Relaxed structures: ScPd2

In ScPd2, every Sc atom was replaced by Zr or Hf. Each began in the structure of ScPd2, and the atoms and the lattice relaxed within its symmetry.

ScPd2 (Fddd), relaxed in PBEsol (our DFT code):
{"group": "Fddd", "origin": 2, "cell": {"a": 5.023, "b": 8.326, "c": 9.276}, "sites": [["Pd", "16f", 0.125, 0.292, 0.125], ["Sc", "8b", 0.125, 0.125, 0.625]]}

ScPd2 (Fddd), relaxed in LDA (VASP):
{"group": "Fddd", "origin": 2, "cell": {"a": 4.978, "b": 8.251, "c": 9.185}, "sites": [["Pd", "16f", 0.125, 0.292, 0.125], ["Sc", "8b", 0.125, 0.125, 0.625]]}

ScPd2 (Fddd), relaxed in BEEF-vdW (VASP):
{"group": "Fddd", "origin": 2, "cell": {"a": 5.127, "b": 8.498, "c": 9.501}, "sites": [["Pd", "16f", 0.125, 0.2929, 0.125], ["Sc", "8b", 0.125, 0.125, 0.625]]}

ZrPd2 (Fddd), relaxed in PBEsol (our DFT code):
{"group": "Fddd", "origin": 2, "cell": {"a": 4.981, "b": 8.486, "c": 9.448}, "sites": [["Pd", "16f", 0.125, 0.2913, 0.125], ["Zr", "8b", 0.125, 0.125, 0.625]]}

ZrPd2 (Fddd), relaxed in LDA (VASP):
{"group": "Fddd", "origin": 2, "cell": {"a": 4.942, "b": 8.429, "c": 9.384}, "sites": [["Pd", "16f", 0.125, 0.291, 0.125], ["Zr", "8b", 0.125, 0.125, 0.625]]}

ZrPd2 (Fddd), relaxed in BEEF-vdW (VASP):
{"group": "Fddd", "origin": 2, "cell": {"a": 5.079, "b": 8.637, "c": 9.649}, "sites": [["Pd", "16f", 0.125, 0.292, 0.125], ["Zr", "8b", 0.125, 0.125, 0.625]]}

HfPd2 (Fddd), relaxed in r2SCAN (our DFT code) (doubtful: two programs disagree under PBEsol):
{"group": "Fddd", "origin": 2, "cell": {"a": 5.012, "b": 8.469, "c": 9.44}, "sites": [["Hf", "8b", 0.125, 0.125, 0.625], ["Pd", "16f", 0.125, 0.2925, 0.125]]}

HfPd2 (Fddd), relaxed in PBEsol (our DFT code) (doubtful: two programs disagree under PBEsol):
{"group": "Fddd", "origin": 2, "cell": {"a": 4.974, "b": 8.42, "c": 9.388}, "sites": [["Hf", "8b", 0.125, 0.125, 0.625], ["Pd", "16f", 0.125, 0.2921, 0.125]]}

HfPd2 (Fddd), relaxed in BEEF-vdW (VASP):
{"group": "Fddd", "origin": 2, "cell": {"a": 5.066, "b": 8.553, "c": 9.559}, "sites": [["Hf", "8b", 0.125, 0.125, 0.625], ["Pd", "16f", 0.125, 0.293, 0.125]]}
